Relaxed structures: P63/mmc Ti2AlN(0001) on P63/mmc BN(0001)

3 cells of Ti2AlN(0001) on 4 of BN(0001), with [01-10] along [11-20]; the film is strained by −2.9% and −2.9% in the plane and +1.8% along its normal. The learned potential PET-MAD placed the film on the substrate, for up to three pairs of terminations. DFT then relaxed up to 6 Å on each side of the interface, with the rest of the substrate held and the rest of the film rigid, and the same atoms of each slab alone.

The interface (6 Al, 24 B, 30 N and 12 Ti atoms), relaxed in r2SCAN+rVV10:
72
Lattice="5.0046 0 0 -2.5023 4.3341 0 0 0 43.2" pbc="T T F"
N 1.268 0.723 6.539
N 3.77 0.723 6.539
B 0.017 1.445 6.539
B 2.519 1.445 6.539
N 0.016 2.89 6.539
N 2.519 2.89 6.539
B -1.234 3.612 6.539
B 1.268 3.612 6.539
B 1.242 0.713 9.862
B 3.744 0.713 9.862
N -0.01 1.436 9.862
N 2.493 1.436 9.862
B -0.01 2.88 9.862
B 2.493 2.88 9.862
N -1.261 3.603 9.862
N 1.241 3.603 9.862
N 1.251 0.722 13.231
N 3.753 0.722 13.231
B 0 1.445 13.231
B 2.502 1.445 13.231
N 0 2.889 13.231
N 2.502 2.889 13.231
B -1.251 3.612 13.231
B 1.251 3.612 13.231
B 1.251 0.722 16.466
B 3.753 0.722 16.466
N 0 1.445 16.466
N 2.502 1.445 16.466
B 0 2.889 16.466
B 2.502 2.889 16.466
N -1.251 3.612 16.466
N 1.251 3.612 16.466
N 1.214 0.674 19.724
N 3.715 0.674 19.727
B -0.037 1.395 19.727
B 2.464 1.396 19.728
N -0.037 2.84 19.728
N 2.465 2.842 19.728
B -1.288 3.564 19.728
B 1.214 3.563 19.723
B 3.626 0.625 22.947
N -0.113 1.28 22.895
N 2.394 1.388 22.882
B -0.072 2.731 22.905
B 2.452 2.807 22.915
N -1.272 3.492 22.882
N 1.166 3.498 23.024
B 1.173 0.609 23.156
Ti 4.606 0.617 25.16
Ti 2.053 1.958 25.157
Ti -0.506 3.513 25.153
N 3.721 2.034 26.334
N 1.219 3.477 26.324
N 1.221 0.587 26.422
Ti 2.909 0.588 27.558
Ti 0.382 2.05 27.552
Ti 2.88 3.465 27.553
Al 4.56 0.594 29.813
Al 2.058 2.038 29.813
Al -0.444 3.483 29.813
Ti 2.893 0.591 32.045
Ti 0.391 2.036 32.045
Ti 2.893 3.48 32.045
N 1.225 0.591 33.238
N 3.728 2.035 33.238
N 1.225 3.48 33.238
Ti 4.564 0.589 34.431
Ti 2.061 2.034 34.431
Ti -0.441 3.478 34.431
Al 2.9 0.586 36.68
Al 0.398 2.031 36.68
Al 2.9 3.475 36.68

The strained slab of P63/mmc Ti2AlN(0001) alone (6 Al, 6 N and 12 Ti atoms), relaxed in r2SCAN+rVV10:
24
Lattice="5.0046 0 0 -2.5023 4.3341 0 0 0 25.6" pbc="T T F"
Ti 4.466 0.373 7.053
Ti 1.964 1.818 7.053
Ti -0.538 3.263 7.053
N 1.127 0.368 8.222
N 3.629 1.813 8.222
N 1.127 3.258 8.222
Ti 2.794 0.365 9.412
Ti 0.291 1.81 9.412
Ti 2.793 3.255 9.412
Al 4.463 0.371 11.68
Al 1.961 1.816 11.68
Al -0.541 3.261 11.68
Ti 2.796 0.369 13.912
Ti 0.294 1.813 13.912
Ti 2.796 3.258 13.912
N 1.128 0.368 15.105
N 3.63 1.813 15.105
N 1.128 3.258 15.105
Ti 4.466 0.367 16.298
Ti 1.964 1.812 16.298
Ti -0.538 3.256 16.298
Al 2.803 0.364 18.547
Al 0.301 1.808 18.547
Al 2.803 3.253 18.547

The interface (6 Al, 24 B, 30 N and 12 Ti atoms), relaxed in r2SCAN+rVV10:
72
Lattice="5.0046 0 0 -2.5023 4.3341 0 0 0 46.08" pbc="T T F"
N 1.268 0.723 6.735
N 3.77 0.723 6.735
B 0.017 1.445 6.736
B 2.519 1.445 6.736
N 0.016 2.89 6.735
N 2.519 2.89 6.735
B -1.234 3.612 6.736
B 1.268 3.612 6.736
B 1.242 0.713 10.058
B 3.744 0.713 10.058
N -0.01 1.436 10.058
N 2.493 1.436 10.058
B -0.01 2.88 10.058
B 2.493 2.88 10.058
N -1.261 3.603 10.058
N 1.241 3.603 10.058
N 1.251 0.722 13.427
N 3.753 0.722 13.427
B 0 1.445 13.427
B 2.502 1.445 13.427
N 0 2.889 13.427
N 2.502 2.889 13.427
B -1.251 3.612 13.427
B 1.251 3.612 13.427
B 1.251 0.722 16.663
B 3.753 0.722 16.663
N 0 1.445 16.663
N 2.502 1.445 16.663
B 0 2.889 16.663
B 2.502 2.889 16.663
N -1.251 3.612 16.663
N 1.251 3.612 16.663
N 1.243 0.695 20.025
N 3.746 0.695 20.025
B -0.008 1.417 20.024
B 2.495 1.417 20.025
N -0.008 2.862 20.025
N 2.495 2.862 20.025
B -1.259 3.584 20.025
B 1.243 3.584 20.025
B 1.237 0.671 23.404
B 3.74 0.671 23.405
N -0.014 1.394 23.398
N 2.488 1.393 23.406
B -0.014 2.838 23.405
B 2.488 2.838 23.403
N -1.265 3.56 23.405
N 1.237 3.561 23.406
Al 1.649 1.306 27.623
Al -0.853 2.752 27.624
Al 1.647 4.195 27.627
Ti -0.023 1.301 29.892
Ti 2.48 2.746 29.892
Ti -0.023 4.191 29.893
N 3.313 1.299 31.102
N 0.81 2.744 31.102
N -1.692 4.189 31.102
Ti 1.643 1.298 32.29
Ti -0.859 2.742 32.29
Ti 1.644 4.187 32.29
Al -0.024 1.298 34.544
Al 2.478 2.743 34.544
Al -0.024 4.187 34.544
Ti 1.643 1.298 36.784
Ti -0.859 2.743 36.784
Ti 1.643 4.187 36.784
N 3.31 1.298 37.977
N 0.807 2.743 37.977
N -1.695 4.188 37.977
Ti -0.028 1.296 39.172
Ti 2.474 2.74 39.172
Ti -0.028 4.185 39.172

The strained slab of P63/mmc Ti2AlN(0001) alone (6 Al, 6 N and 12 Ti atoms), relaxed in r2SCAN+rVV10:
24
Lattice="5.0046 0 0 -2.5023 4.3341 0 0 0 25.6" pbc="T T F"
Al 1.648 1.305 7.02
Al -0.854 2.75 7.02
Al 1.648 4.195 7.021
Ti -0.023 1.302 9.276
Ti 2.48 2.746 9.276
Ti -0.023 4.191 9.276
N 3.313 1.3 10.483
N 0.811 2.745 10.483
N -1.691 4.19 10.483
Ti 1.644 1.299 11.67
Ti -0.858 2.744 11.67
Ti 1.644 4.188 11.67
Al -0.023 1.3 13.921
Al 2.479 2.744 13.921
Al -0.023 4.189 13.921
Ti 1.644 1.3 16.161
Ti -0.858 2.744 16.161
Ti 1.644 4.189 16.161
N 3.31 1.3 17.354
N 0.808 2.744 17.354
N -1.694 4.189 17.354
Ti -0.027 1.297 18.548
Ti 2.475 2.742 18.548
Ti -0.027 4.187 18.548
